Relaxed surfaces of Rb2MnTeO6 (P-3m1)

Miller indices refer to the conventional cell with roughly a = 6.0 Å, c = 5.2 Å. A slab's termination, or an adsorbate's site, needn't be the most stable one. Unless it was free, the lattice is the bulk crystal's, which may come from another functional.

A (10-10) slab (4 Mn, 24 O, 8 Rb and 4 Te atoms), relaxed in r2SCAN+U:
40
Lattice="8.0209 0 0 -1.4429 7.8901 0 0 0 24.7922" pbc="T T F"
Rb 2.606 3.126 8.148
Rb 5.895 7.071 8.148
O 4.713 0.843 8.259
O -0.019 4.788 8.259
O 7.325 1.987 9
O 5.369 3.619 9.001
O 2.594 5.932 9
O 0.636 7.564 9.001
Mn 5.53 1.823 9.709
Te 7.171 3.791 9.694
Mn 0.798 5.768 9.709
Te 2.439 7.736 9.694
O 5.676 0.03 10.437
O 3.74 1.644 10.437
O 0.944 3.975 10.437
O -0.992 5.589 10.437
O 6.353 2.81 11.165
O 1.622 6.755 11.165
Rb 0.705 0.845 11.557
Rb 3.994 4.79 11.557
Rb 4.95 1.127 13.235
Rb 0.218 5.072 13.236
O 2.591 3.107 13.628
O 5.879 7.052 13.627
O 1.915 0.329 14.355
O -0.021 1.943 14.355
O 5.204 4.273 14.355
O 3.268 5.888 14.356
Mn 0.125 0.15 15.083
Te 1.773 2.126 15.099
Mn 3.414 4.095 15.084
Te 5.062 6.071 15.099
O 3.575 2.299 15.792
O 1.619 3.93 15.792
O 6.865 6.244 15.791
O 4.908 7.875 15.792
O 0.942 1.13 16.533
O 4.231 5.075 16.534
Rb 6.338 2.791 16.644
Rb 1.606 6.737 16.644

A (12-31) slab (6 Mn, 36 O, 12 Rb and 6 Te atoms, net moment 4 μB), relaxed in r2SCAN+U with the first 25 atoms held:
60
Lattice="8.0209 0 0 3.8089 11.2132 0 0 0 28.7804" pbc="T T F"
O 7.962 4.831 12.13
Te 4.53 7.067 12.513
Rb 5.9 10.7 12.456
Rb 3.161 3.435 12.57
O 9.119 9.304 12.896
O 2.738 6.882 13.24
O 5.355 5.505 13.322
Mn 10.907 8.802 13.452
O 4.629 0.886 13.581
O 11.055 10.723 13.664
O 4.673 8.301 14.007
Rb 6.823 2.956 14.333
Rb 7.893 6.905 14.447
Te 9.262 10.537 14.39
O 2.021 1.56 14.773
O 7.47 10.351 15.117
O 10.087 8.975 15.199
Mn 3.809 1.059 15.329
O 3.957 2.98 15.541
O 9.361 4.356 15.458
O 5.596 0.557 15.884
Rb 3.534 6.426 16.21
Te 2.164 2.794 16.267
Rb 4.604 10.375 16.324
O 6.753 5.03 16.65
Te 6.826 10.878 8.479
O 3.212 1.554 8.701
Rb 4.504 4.035 8.896
O 5.049 11.168 9.096
Mn 1.354 1.894 9.228
O 7.528 2.324 9.161
O 1.56 3.725 9.712
O 7.022 5.131 9.853
O 7.719 10.233 9.923
Te 7.858 3.537 10.655
Rb 8.923 7.385 10.745
Rb 6.486 0.132 10.872
O 4.375 5.831 11.029
O 6.015 3.418 11.367
O 8.644 2.084 11.543
Mn 6.195 5.324 11.57
O 3.677 8.648 11.723
O 6.321 7.263 11.812
O 8.403 2.595 16.986
O 3.019 1.203 17.052
Mn 8.517 4.569 17.25
O 6.154 7.801 17.288
O 8.629 6.466 17.506
O 2.344 4.034 17.748
Rb 8.227 9.551 17.776
Rb 5.511 2.854 18.084
Te 6.686 6.259 18.147
O 5.057 5.707 18.817
O 7.686 4.726 18.944
Rb 2.46 5.786 19.875
O 7.239 7.37 19.879
O 6.362 9.867 20.026
O 4.737 7.895 20.51
Mn 6.212 8.431 20.684
O 6.621 8.464 22.199

A (12-31) slab (6 Mn, 36 O, 12 Rb and 6 Te atoms), relaxed in r2SCAN+U with the first 22 atoms held:
60
Lattice="8.0209 0 0 3.8089 11.2132 0 0 0 28.0284" pbc="T T F"
O 7.962 4.831 12.13
Te 4.53 7.067 12.513
Rb 5.9 10.7 12.456
Rb 3.161 3.435 12.57
O 9.119 9.304 12.896
O 2.738 6.882 13.24
O 5.355 5.505 13.322
Mn 10.907 8.802 13.452
O 4.629 0.886 13.581
O 11.055 10.723 13.664
O 4.673 8.301 14.007
Rb 6.823 2.956 14.333
Rb 7.893 6.905 14.447
Te 9.262 10.537 14.39
O 2.021 1.56 14.773
O 7.47 10.351 15.117
O 10.087 8.975 15.199
Mn 3.809 1.059 15.329
O 3.957 2.98 15.541
O 9.361 4.356 15.458
O 5.596 0.557 15.884
Rb 3.534 6.426 16.21
O 2.088 2.113 7.717
Rb 4.381 4.104 8.818
Te 6.962 11.068 8.773
O 7.655 2.426 9.078
O 1.339 0.059 9.338
Mn 1.449 1.999 9.383
O 3.382 1.553 9.663
O 1.596 3.889 9.779
O 6.995 5.205 9.841
O 7.729 10.008 10.038
Te 7.871 3.639 10.588
Rb 8.913 7.436 10.689
Rb 6.465 0.209 10.87
O 4.381 5.823 11.035
O 0.76 2.081 11.291
O 6.067 3.4 11.322
Mn 6.182 5.331 11.574
O 3.681 8.645 11.724
O 6.326 7.25 11.823
Rb 4.676 10.496 16.239
Te 2.153 2.805 16.282
O 6.755 4.934 16.583
O 8.378 2.577 16.945
O 3.016 1.231 17.052
Mn 8.485 4.513 17.232
O 5.896 7.66 17.352
O 8.464 6.423 17.6
O 2.277 4.031 17.766
Rb 8.571 9.336 17.782
Rb 5.542 2.603 18.052
Te 6.585 5.992 18.23
O 4.928 5.334 18.633
O 5.978 9.968 18.847
Mn 5.425 8.453 18.913
O 7.638 4.528 18.951
O 3.801 8.348 19.075
O 6.564 7.314 19.713
Rb 2.501 5.837 19.811

A (11-21) slab (4 Mn, 24 O, 8 Rb and 4 Te atoms), relaxed in r2SCAN+U with the first 15 atoms held:
40
Lattice="8.0209 0 0 0.923 7.9676 0 0 0 26.2226" pbc="T T F"
O 7.201 0.244 11.428
O 5.507 6.854 11.672
Rb 0.648 2.959 11.81
O 3.867 4.419 11.909
Mn 5.655 5.038 12.331
O 7.443 5.656 12.753
Rb 2.641 7.116 12.851
O 5.803 3.221 12.989
O 3.186 1.864 13.233
Te 4.01 3.573 13.652
O 4.835 5.281 14.07
O 2.218 3.924 14.314
Rb 5.38 0.029 14.452
O 0.578 1.489 14.55
Mn 2.366 2.108 14.972
O 1.661 7.637 7.962
Te 1.673 1.568 8.423
O 2.672 3.041 8.908
O 7.926 1.85 9.079
Rb 3.682 5.667 9.293
O 7.144 7.373 9.278
Mn 0.924 7.931 9.608
O 1.861 0.55 10.037
O 1.075 6.157 10.346
Rb 5.037 1.966 10.396
O 6.451 4.789 10.614
Te 7.303 6.509 11
O 4.171 2.75 15.394
Rb 7.464 4.173 15.423
O 2.382 0.343 15.794
O 8.724 7.049 15.963
Te 0.503 0.907 16.394
O 6.876 1.643 16.681
O 1.592 2.5 16.671
Rb 3.314 5.461 16.674
Mn 8.301 6.667 17.683
Rb 4.419 1.347 17.855
O 6.686 6.825 17.869
O 0.813 5.178 17.983
O 1.475 7.943 18.141

A (01-11) slab (4 Mn, 24 O, 8 Rb and 4 Te atoms), relaxed in r2SCAN+U with the first 17 atoms held:
40
Lattice="6.1607 0 0 -3.0804 7.4059 0 0 0 30.701" pbc="T T F"
O -1.26 4.974 12.486
O 1.26 4.974 12.486
Rb 0 0.298 13.806
O 0 7.284 13.837
Te 0 5.343 13.918
Rb 3.08 2.983 14.031
O 0 3.402 13.999
O -1.26 5.712 15.351
O 1.26 5.712 15.351
Mn 0 7.124 15.768
O 1.82 1.13 16.186
O 4.34 1.13 16.186
O 3.08 3.441 17.537
Rb 0 3.86 17.506
Te 3.08 1.5 17.619
Rb 3.08 6.545 17.731
O 0 6.964 17.7
O 3.093 5.938 7.733
Mn 0.005 0.032 8.355
O 1.271 1.417 8.772
O 4.893 1.416 8.771
Rb 3.081 4.027 9.867
Te 0 1.819 10.168
O 0 3.763 10.152
O 3.083 7.236 10.251
Rb 0.001 7.159 10.666
O 1.259 2.149 11.625
O 4.902 2.148 11.624
Mn 0 3.568 12.058
O 1.787 1.829 19.016
O 4.31 1.867 19.086
Mn 3.033 3.287 19.487
O 1.664 4.66 19.715
O 4.156 4.687 20.034
Rb -0.258 7.044 20.819
Rb -0.105 2.495 21.34
Te 2.609 5.074 21.334
O 2.872 3.106 21.387
O 3.132 6.831 21.391
O 1.228 5.073 22.512

A (10-11) slab (4 Mn, 24 O, 8 Rb and 4 Te atoms), relaxed in r2SCAN+U with the first 17 atoms held:
40
Lattice="6.1607 0 0 -3.0804 7.4059 0 0 0 30.701" pbc="T T F"
O 1.82 0.645 12.497
O 4.34 0.645 12.497
Rb 3.08 5.704 13.419
O 0 5.751 13.837
Mn 3.08 0.282 13.924
O 3.08 2.218 14.01
Rb 0 2.265 14.428
O -1.26 7.323 15.351
O 1.26 7.323 15.351
Te 0 5.906 15.774
O -1.26 4.489 16.197
O 1.26 4.489 16.197
Rb 3.08 2.142 17.12
O 0 2.189 17.537
Mn 0 4.125 17.624
O 0 6.061 17.711
Rb 3.08 6.108 18.128
O -1.982 7.093 7.985
Te 3.148 5.604 8.298
O 1.781 4.026 8.818
O 4.352 4.211 8.802
Rb 0.02 1.871 9.666
O 3.097 1.877 10.141
Mn 3.008 3.799 10.153
O 2.938 5.773 10.203
Rb -0.055 5.723 10.844
O 1.782 3.446 11.609
O 4.298 3.507 11.641
Te 3.085 2.068 12.068
O 1.322 3.847 19.02
O -1.14 3.688 19.155
Te 0.241 2.258 19.443
O 1.676 1.127 19.5
O 5.049 0.872 19.878
Rb -0.266 6.327 20.593
Rb 3.103 3.18 21.315
O 0.146 2.343 21.441
Mn 5.518 0.717 21.623
O 3.252 6.724 21.784
O 4.134 0.76 22.459

A (03-31) slab (8 Mn, 48 O, 16 Rb and 8 Te atoms), relaxed in r2SCAN+U with the first 28 atoms held:
80
Lattice="6.1607 0 0 -3.0804 16.3063 0 0 0 28.8353" pbc="T T F"
O 3.08 12.081 12.038
Mn 3.08 7.961 12.151
O 3.08 3.842 12.264
O 1.82 6.513 12.42
O 4.34 6.513 12.42
Rb 0 3.482 12.483
Te 3.08 10.388 12.992
Rb 3.08 0.988 13.501
O -1.82 14.263 13.563
O 1.82 14.263 13.563
O 0 0.628 13.719
Mn 3.08 12.815 13.832
O 3.08 8.695 13.945
O -1.82 11.367 14.1
O 1.82 11.367 14.1
Rb 0 8.336 14.163
Te 3.08 15.242 14.672
O 1.26 2.81 15.244
O 4.901 2.81 15.244
Rb 3.08 5.841 15.181
O 0 5.482 15.399
Mn 0 1.362 15.512
O 3.08 13.549 15.626
Rb 0 13.189 15.844
O -1.82 16.221 15.781
O 1.82 16.221 15.781
Te 0 3.789 16.353
Rb 3.08 10.695 16.862
Te 0 11.818 7.451
O -1.285 13.071 8.064
O 1.285 13.071 8.064
Mn 0 14.547 8.358
O -1.263 15.913 8.622
O 1.263 15.913 8.622
O 3.08 2.234 8.75
Rb 0 2.589 8.65
O 0 10.565 8.782
Rb 3.08 10.887 9.462
Te 3.08 0.542 9.776
O 1.808 4.536 10.2
O 4.353 4.536 10.2
Rb 0 7.709 10.292
O 3.08 7.247 10.371
Mn 3.08 3.061 10.454
O 1.808 1.651 10.798
O 4.353 1.651 10.798
O 0 15.384 10.929
Rb 3.08 15.429 10.966
Te 3.08 5.509 11.284
O 1.82 9.436 11.871
O 4.341 9.436 11.871
Rb 0 12.718 11.938
O -1.254 7.642 16.96
O 1.254 7.642 16.96
O 0 10.304 17.085
Mn 0 6.211 17.229
O 0 2.084 17.314
Rb 3.08 1.456 17.419
O 1.259 4.741 17.489
O 4.902 4.741 17.489
Te 0 8.656 18.079
O 0 15.057 18.374
Rb 3.08 15.165 18.365
O -1.269 12.483 18.543
O 1.269 12.483 18.543
Mn 0 11.096 18.901
O 0 6.927 19.012
Rb 3.08 6.987 19.088
O -1.282 9.612 19.159
O 1.282 9.612 19.159
Te 0 13.61 19.556
Rb 0 3.247 19.907
O 3.08 2.145 20.37
O 1.945 1.236 20.48
O 4.215 1.236 20.48
O 0 11.935 20.603
Mn 0 16.011 20.642
O -1.273 14.586 20.655
O 1.273 14.586 20.655
Rb 3.08 11.84 20.778
